Relaxed structures from a DFT study of one Ir atom on free-standing pristine monolayer h-BN, at 2% biaxial tension

They can include metastable forms and reference structures, such as a clean host or a free molecule. Learned potentials proposed many of the starting structures, and made any amorphous part.

A slab (B36IrN36, net moment 3 μB), relaxed in r2SCAN+rVV10:
73
Lattice="15.2964 0 0 -7.6482 13.247 0 0 0 14" pbc="T T F"
N 1.27 0.737 5.999
N 3.84 0.733 5.992
N 6.378 0.735 5.977
N 8.921 0.735 5.978
N 11.464 0.735 5.977
N 14.003 0.732 5.984
B 5.106 1.472 5.985
B 7.649 1.472 5.979
B 10.193 1.472 5.98
B 12.735 1.471 5.984
N 5.101 2.946 5.99
N 7.648 2.944 5.983
N 10.195 2.944 5.985
N 12.742 2.945 5.995
N -0.006 2.954 6.013
N 2.554 2.959 6.004
B -1.282 3.685 6.001
B 1.276 3.686 6.002
B 3.827 3.687 5.992
B 6.373 3.68 5.986
B 8.921 3.68 5.985
B 11.468 3.68 5.99
N -1.279 5.155 5.992
N 1.273 5.155 5.989
N 3.825 5.157 5.984
N 6.373 5.153 5.986
N 8.921 5.152 5.988
N 11.469 5.152 5.991
B -2.553 5.889 5.99
B -0.003 5.889 5.989
B 2.549 5.89 5.985
B 5.098 5.889 5.984
B 7.647 5.887 5.988
B 10.195 5.887 5.991
N -2.551 7.359 5.989
N -0.002 7.36 5.985
N 2.547 7.36 5.982
N 5.096 7.36 5.983
N 7.646 7.359 5.989
N 10.196 7.359 5.993
B -3.826 8.094 5.991
B -1.277 8.095 5.986
B 1.273 8.095 5.982
B 3.822 8.095 5.981
B 6.37 8.093 5.985
B 8.921 8.094 5.995
N -3.824 9.564 5.992
N -1.276 9.566 5.983
N 1.272 9.567 5.98
N 3.82 9.566 5.979
N 6.368 9.563 5.983
N 8.92 9.565 6.003
B -5.098 10.297 6.005
B -2.549 10.301 5.986
B -0.001 10.302 5.98
B 2.546 10.302 5.978
B 5.094 10.3 5.978
B 7.641 10.296 5.995
N -5.092 11.767 6.015
N -2.547 11.773 5.981
N 0 11.774 5.978
N 2.546 11.774 5.976
N 5.091 11.772 5.974
N 7.635 11.764 5.997
B -3.817 12.51 5.995
B -1.273 12.511 5.978
B 1.272 12.511 5.977
B 3.818 12.51 5.975
B 6.363 12.506 5.983
B -0.036 1.485 6.066
B 2.577 1.488 6.096
B -6.38 12.476 6.082
Ir 1.332 0.764 8.026

A slab (B36IrN36, net moment 1 μB), relaxed in r2SCAN+rVV10:
73
Lattice="15.2964 0 0 -7.6482 13.247 0 0 0 14" pbc="T T F"
N 1.283 0.741 6.027
N 14.011 0.741 6.026
N 7.647 11.765 6.029
N 3.827 0.737 6.091
N 6.374 0.736 6.098
N 8.92 0.736 6.098
N 11.466 0.737 6.09
B -0.001 1.492 6.101
B 2.566 1.482 6.081
B 5.102 1.473 6.097
B 7.647 1.473 6.099
B 10.192 1.473 6.097
B 12.728 1.482 6.081
N 2.551 2.947 6.091
N 5.099 2.945 6.097
N 7.647 2.944 6.098
N 10.195 2.945 6.097
N 12.743 2.947 6.09
N -0.001 2.96 6.084
B -1.276 3.687 6.091
B 1.274 3.687 6.091
B 3.826 3.683 6.097
B 6.373 3.68 6.099
B 8.921 3.68 6.099
B 11.468 3.683 6.096
N -1.277 5.155 6.094
N 1.274 5.156 6.094
N 3.824 5.153 6.097
N 6.372 5.151 6.098
N 8.921 5.152 6.098
N 11.47 5.153 6.097
B -2.552 5.889 6.097
B -0.001 5.89 6.096
B 2.549 5.889 6.097
B 5.098 5.887 6.099
B 7.647 5.886 6.099
B 10.196 5.887 6.098
N -2.55 7.36 6.098
N -0.001 7.361 6.097
N 2.548 7.36 6.098
N 5.097 7.358 6.098
N 7.647 7.358 6.097
N 10.197 7.358 6.098
B -3.824 8.094 6.098
B -1.276 8.096 6.098
B 1.273 8.096 6.098
B 3.822 8.094 6.098
B 6.371 8.091 6.097
B 8.923 8.091 6.097
N -3.823 9.564 6.095
N -1.275 9.567 6.098
N 1.272 9.567 6.098
N 3.82 9.564 6.095
N 6.37 9.563 6.091
N 8.923 9.563 6.091
B -5.094 10.3 6.092
B -2.548 10.302 6.097
B -0.001 10.303 6.098
B 2.546 10.302 6.097
B 5.092 10.3 6.092
B 7.647 10.283 6.082
N -5.086 11.767 6.085
N -2.547 11.774 6.095
N -0.001 11.775 6.098
N 2.544 11.774 6.095
N 5.084 11.767 6.085
B -6.357 12.501 6.1
B -3.819 12.508 6.092
B -1.274 12.511 6.098
B 1.271 12.511 6.098
B 3.817 12.508 6.092
B 6.355 12.501 6.1
Ir -0.002 0.006 7.974

A slab (B36IrN36, net moment 1 μB), relaxed in r2SCAN+rVV10:
73
Lattice="15.2964 0 0 -7.6482 13.247 0 0 0 14" pbc="T T F"
N 1.256 0.715 6.025
N -0.028 2.939 6.027
N 2.54 2.939 6.026
N 3.819 0.718 6.083
N 6.359 0.725 6.091
N 8.904 0.726 6.093
N 11.45 0.725 6.09
N 13.989 0.718 6.082
B -0.036 1.452 6.098
B 2.548 1.452 6.101
B 5.086 1.459 6.089
B 7.631 1.462 6.093
B 10.177 1.462 6.093
B 12.722 1.459 6.088
N 5.085 2.935 6.088
N 7.631 2.934 6.094
N 10.177 2.934 6.094
N 12.724 2.934 6.088
B -1.311 3.68 6.08
B 1.256 3.69 6.1
B 3.823 3.68 6.08
B 6.359 3.671 6.094
B 8.904 3.671 6.095
B 11.449 3.671 6.094
N -1.296 5.145 6.089
N 3.808 5.145 6.088
N 6.356 5.143 6.094
N 8.904 5.142 6.095
N 11.452 5.143 6.095
N 1.256 5.157 6.084
B -2.571 5.881 6.095
B -0.019 5.885 6.091
B 2.531 5.885 6.09
B 5.083 5.881 6.094
B 7.63 5.878 6.096
B 10.178 5.878 6.096
N 7.63 7.349 6.095
N 10.179 7.349 6.096
N -2.569 7.351 6.095
N -0.02 7.353 6.092
N 2.532 7.353 6.091
N 5.081 7.351 6.094
B -3.843 8.085 6.096
B -1.294 8.087 6.095
B 1.256 8.088 6.093
B 3.806 8.087 6.093
B 6.355 8.085 6.095
B 8.904 8.084 6.096
N -3.842 9.556 6.095
N -1.293 9.558 6.094
N 1.256 9.558 6.093
N 3.805 9.558 6.093
N 6.354 9.556 6.093
N 8.904 9.556 6.094
B -5.116 10.289 6.094
B -2.567 10.292 6.094
B -0.018 10.294 6.094
B 2.53 10.294 6.093
B 5.079 10.292 6.093
B 7.628 10.289 6.093
N -5.116 11.761 6.088
N -2.565 11.762 6.091
N -0.018 11.765 6.093
N 2.53 11.765 6.092
N 5.077 11.762 6.09
N 7.628 11.761 6.087
B -6.392 12.481 6.078
B -3.837 12.497 6.089
B -1.291 12.5 6.092
B 1.256 12.501 6.093
B 3.803 12.5 6.091
B 6.349 12.498 6.088
Ir 1.257 2.192 7.975

A slab (B36IrN36, net moment 1 μB), relaxed in r2SCAN+rVV10:
73
Lattice="15.2964 0 0 -7.6482 13.247 0 0 0 14" pbc="T T F"
N 1.292 0.701 6.003
N 3.836 0.708 5.975
N 6.383 0.709 5.974
N 8.929 0.709 5.975
N 11.475 0.708 5.975
N 14.019 0.701 6.003
B 2.566 1.444 5.985
B 5.11 1.446 5.974
B 7.656 1.446 5.975
B 10.201 1.446 5.974
B 12.746 1.444 5.986
N 0.007 2.92 5.997
N 2.574 2.915 5.983
N 5.112 2.917 5.974
N 7.656 2.918 5.976
N 10.199 2.917 5.974
N 12.737 2.915 5.983
B 3.841 3.654 5.981
B 6.383 3.655 5.977
B 8.928 3.655 5.977
B 11.47 3.654 5.981
N -1.273 5.139 6.004
N 1.288 5.139 6.004
N 3.835 5.128 5.989
N 6.382 5.127 5.981
N 8.929 5.127 5.981
N 11.476 5.128 5.99
B -2.547 5.869 5.993
B 0.007 5.869 5.999
B 2.562 5.869 5.993
B 5.108 5.863 5.985
B 7.656 5.863 5.983
B 10.203 5.863 5.986
N -2.544 7.338 5.986
N 0.007 7.338 5.986
N 2.559 7.338 5.986
N 5.107 7.335 5.986
N 7.656 7.334 5.986
N 10.204 7.335 5.986
B -3.818 8.072 5.985
B -1.268 8.072 5.985
B 1.283 8.072 5.985
B 3.833 8.072 5.985
B 6.381 8.07 5.987
B 8.93 8.07 5.987
N -3.817 9.542 5.983
N -1.267 9.543 5.982
N 1.282 9.543 5.982
N 3.831 9.542 5.983
N 6.381 9.541 5.989
N 8.93 9.541 5.989
B -5.091 10.276 5.986
B -2.542 10.278 5.981
B 0.007 10.278 5.98
B 2.557 10.278 5.981
B 5.106 10.276 5.986
B 7.656 10.277 5.993
N -5.088 11.746 5.985
N -2.54 11.749 5.979
N 0.007 11.749 5.978
N 2.555 11.749 5.979
N 5.103 11.746 5.985
N 7.656 11.747 6.001
B -6.362 12.479 5.997
B -3.814 12.483 5.98
B -1.266 12.485 5.977
B 1.281 12.485 5.977
B 3.829 12.483 5.98
B 6.377 12.479 5.997
B 0.007 1.412 6.08
B -1.299 3.669 6.075
B 1.314 3.669 6.075
Ir 0.008 2.948 8.026

A slab (B36IrN36, net moment 3 μB), relaxed in r2SCAN+rVV10:
73
Lattice="15.2964 0 0 -7.6482 13.247 0 0 0 14" pbc="T T F"
N 3.921 0.737 6.028
N -4.951 11.744 6.026
N -2.484 11.753 6.038
B -3.72 12.501 6.016
B -1.243 12.506 6.047
N 1.455 0.738 6.133
N 6.403 0.739 6.051
N 8.886 0.739 6.106
B 2.688 1.494 6.09
B 5.16 1.489 6.06
B 7.648 1.49 6.089
N 5.136 2.964 6.113
N 7.656 2.965 6.135
B 6.397 3.709 6.15
N -3.77 9.535 6.118
N -1.247 9.532 6.124
B -5.027 10.278 6.119
B -2.505 10.276 6.088
B 0.01 10.279 6.119
N -0.002 11.755 6.071
B 1.233 12.511 6.111
N 2.609 2.956 6.156
B 1.314 3.666 6.248
B 3.871 3.704 6.154
B 8.923 3.704 6.198
N 1.3 5.131 6.241
N 3.857 5.171 6.204
N 6.394 5.182 6.209
N 8.93 5.174 6.217
B 2.573 5.882 6.223
B 5.126 5.919 6.236
B 7.663 5.921 6.232
B 10.214 5.887 6.229
N -2.52 7.323 6.211
N 0.016 7.32 6.214
N 2.565 7.351 6.232
N 10.226 7.353 6.208
B -3.787 8.067 6.18
B -1.251 8.06 6.185
B 1.284 8.068 6.207
B 8.958 8.1 6.235
N 1.274 9.539 6.177
N 8.977 9.563 6.226
B 2.527 10.287 6.248
N 2.469 11.758 6.213
B -6.175 12.476 6.159
B 10.128 1.486 6.254
N 10.177 2.959 6.262
N -1.258 5.098 6.331
N 11.482 5.142 6.271
B 0.014 5.847 6.263
B -2.529 5.852 6.278
N 5.121 7.392 6.301
N 7.665 7.396 6.278
B 3.833 8.1 6.284
N 3.815 9.568 6.344
N 0.039 2.904 6.394
B 11.463 3.676 6.358
B 6.393 8.149 6.354
B 7.723 10.328 6.412
N 11.331 0.741 6.496
B -1.277 3.622 6.47
N 6.389 9.635 6.495
N 7.922 11.761 6.455
B 3.647 12.513 6.531
B 0.271 1.479 6.553
N 12.714 2.931 6.584
B 5.059 10.318 6.59
N 4.829 11.741 6.93
B 12.484 1.525 7.005
B 5.591 12.672 7.649
Ir 7.432 13.178 7.731
N 13.219 0.787 7.984

A slab (B36IrN36, net moment 3 μB), relaxed in r2SCAN+rVV10:
73
Lattice="15.2964 0 0 -7.6482 13.247 0 0 0 14" pbc="T T F"
Ir 14.108 0.728 5.974
B 0.031 1.476 7.898
B 12.713 1.475 7.946
B 6.37 12.466 7.912
N 1.295 0.722 8.009
N 3.832 0.724 8.024
N 6.375 0.724 8.023
N 8.918 0.724 8.025
N 11.457 0.722 8.021
N 14.018 0.727 8
B 2.56 1.46 8.015
B 5.103 1.461 8.021
B 7.647 1.461 8.022
B 10.189 1.461 8.019
N 0.008 2.948 7.992
N 2.555 2.934 8.008
N 5.102 2.933 8.017
N 7.648 2.933 8.017
N 10.196 2.934 8.009
N 12.744 2.942 7.989
B -1.27 3.675 7.997
B 1.281 3.675 8.005
B 3.827 3.669 8.013
B 6.375 3.669 8.015
B 8.922 3.669 8.012
B 11.468 3.675 8.001
N -1.273 5.144 8.01
N 1.278 5.146 8.014
N 3.827 5.141 8.013
N 6.375 5.141 8.011
N 8.923 5.141 8.01
N 11.472 5.144 8.008
B -2.549 5.878 8.011
B 0.003 5.879 8.013
B 2.552 5.878 8.014
B 5.1 5.876 8.011
B 7.649 5.877 8.01
B 10.197 5.878 8.01
N -2.548 7.349 8.014
N 0.001 7.349 8.016
N 2.55 7.348 8.016
N 5.1 7.348 8.009
N 7.65 7.348 8.007
N 10.199 7.348 8.012
B -3.823 8.084 8.014
B -1.273 8.084 8.017
B 1.276 8.084 8.018
B 3.824 8.082 8.013
B 6.375 8.083 8.004
B 8.925 8.083 8.009
N -3.821 9.555 8.017
N -1.274 9.555 8.02
N 1.274 9.555 8.021
N 3.822 9.552 8.015
N 6.374 9.554 7.995
N 8.927 9.553 8.008
B -5.095 10.29 8.015
B -2.547 10.291 8.02
B 0 10.291 8.022
B 2.548 10.289 8.021
B 5.095 10.285 8.003
B 7.653 10.286 7.994
N -5.092 11.761 8.021
N -2.546 11.763 8.023
N 0 11.763 8.025
N 2.545 11.761 8.026
N 5.088 11.753 8
N 7.658 11.756 7.984
B -6.363 12.499 8.007
B -3.819 12.499 8.023
B -1.273 12.499 8.024
B 1.272 12.499 8.026
B 3.817 12.495 8.017

A slab (B36IrN36, net moment 3 μB), relaxed in r2SCAN+rVV10:
73
Lattice="15.2964 0 0 -7.6482 13.247 0 0 0 14" pbc="T T F"
Ir 1.229 0.657 5.974
B -0.046 1.489 7.914
B 2.561 1.491 7.946
B -6.393 12.474 7.897
N 1.261 0.736 8.001
N 3.817 0.732 7.993
N 6.36 0.732 8.011
N 8.905 0.732 8.013
N 11.45 0.732 8.01
N 13.992 0.729 7.987
B 5.089 1.47 8.004
B 7.632 1.469 8.012
B 10.178 1.469 8.011
B 12.722 1.468 7.996
N 5.084 2.942 8.01
N 7.631 2.941 8.012
N 10.179 2.94 8.008
N 12.727 2.942 7.996
N -0.022 2.956 7.999
N 2.537 2.956 8.021
B -1.297 3.684 8.002
B 1.257 3.686 8.016
B 3.811 3.685 8.02
B 6.358 3.678 8.013
B 8.905 3.677 8.011
B 11.453 3.677 8.004
N 6.356 5.149 8.018
N 8.905 5.148 8.012
N 11.454 5.148 8.01
N -1.294 5.153 8.015
N 1.257 5.154 8.025
N 3.808 5.154 8.025
B -2.569 5.886 8.013
B -0.019 5.888 8.02
B 2.533 5.888 8.026
B 5.082 5.886 8.022
B 7.631 5.884 8.016
B 10.179 5.884 8.012
N -2.567 7.356 8.016
N -0.018 7.358 8.02
N 2.531 7.358 8.025
N 5.08 7.356 8.023
N 7.63 7.354 8.017
N 10.18 7.354 8.013
B -3.841 8.09 8.015
B -1.293 8.092 8.018
B 1.256 8.093 8.022
B 3.806 8.092 8.024
B 6.354 8.09 8.022
B 8.905 8.09 8.013
N -3.839 9.559 8.014
N -1.292 9.563 8.017
N 1.256 9.564 8.021
N 3.804 9.563 8.024
N 6.351 9.559 8.024
N 8.904 9.559 8.008
B -5.113 10.292 8.005
B -2.566 10.297 8.014
B -0.018 10.3 8.018
B 2.53 10.299 8.022
B 5.078 10.297 8.024
B 7.625 10.292 8.015
N -5.107 11.758 7.992
N -2.564 11.77 8.012
N -0.017 11.771 8.016
N 2.53 11.771 8.019
N 5.076 11.769 8.022
N 7.618 11.757 8.009
B -3.838 12.501 7.998
B -1.291 12.507 8.013
B 1.256 12.507 8.016
B 3.803 12.506 8.017
B 6.35 12.5 8.008

A slab (B36IrN36, net moment 3 μB), relaxed in r2SCAN+rVV10:
73
Lattice="15.2964 0 0 -7.6482 13.247 0 0 0 14" pbc="T T F"
N 1.267 0.779 5.991
N 3.814 0.764 5.994
N 6.361 0.762 5.989
N 8.909 0.761 5.991
N 11.456 0.762 6.004
N 14.005 0.774 6.01
B -0.011 1.506 5.99
B 2.54 1.505 5.986
B 5.086 1.498 5.989
B 7.635 1.497 5.989
B 10.183 1.498 5.996
B 12.73 1.503 6.002
N -0.014 2.975 5.976
N 2.538 2.975 5.976
N 5.086 2.97 5.984
N 7.635 2.969 5.988
N 10.183 2.97 5.992
N 12.732 2.973 5.989
B -1.289 3.708 5.982
B 1.262 3.709 5.975
B 3.812 3.707 5.979
B 6.36 3.704 5.985
B 8.909 3.704 5.989
B 11.457 3.706 5.988
N -1.289 5.179 5.981
N 1.261 5.179 5.976
N 3.81 5.178 5.978
N 6.359 5.176 5.983
N 8.909 5.176 5.988
N 11.459 5.177 5.986
B -2.563 5.913 5.984
B -0.014 5.914 5.979
B 2.535 5.913 5.976
B 5.084 5.91 5.979
B 7.634 5.91 5.986
B 10.184 5.911 5.987
N -2.563 7.385 5.984
N -0.014 7.385 5.98
N 2.534 7.384 5.976
N 5.081 7.38 5.976
N 7.634 7.381 5.989
N 10.186 7.381 5.988
B -3.836 8.119 5.987
B -1.288 8.121 5.983
B 1.26 8.12 5.979
B 3.808 8.118 5.976
B 6.355 8.112 5.98
B 8.912 8.113 5.994
N -3.835 9.591 5.989
N -1.288 9.592 5.984
N 1.259 9.592 5.981
N 3.806 9.59 5.977
N 6.349 9.58 5.979
N 8.915 9.583 6.004
B -5.106 10.328 6.002
B -2.561 10.329 5.988
B -0.014 10.329 5.984
B 2.532 10.328 5.982
B 5.077 10.324 5.986
N -5.096 11.798 6.011
N -2.558 11.8 5.988
N -0.014 11.8 5.986
N 2.53 11.8 5.988
N 5.07 11.796 6.005
N 7.634 11.795 5.998
B -3.83 12.537 5.998
B -1.286 12.537 5.987
B 1.259 12.537 5.988
B 3.802 12.536 6
B 7.63 10.291 6.051
B -6.359 12.555 6.102
B 6.329 12.551 6.088
Ir 7.674 11.864 8.025
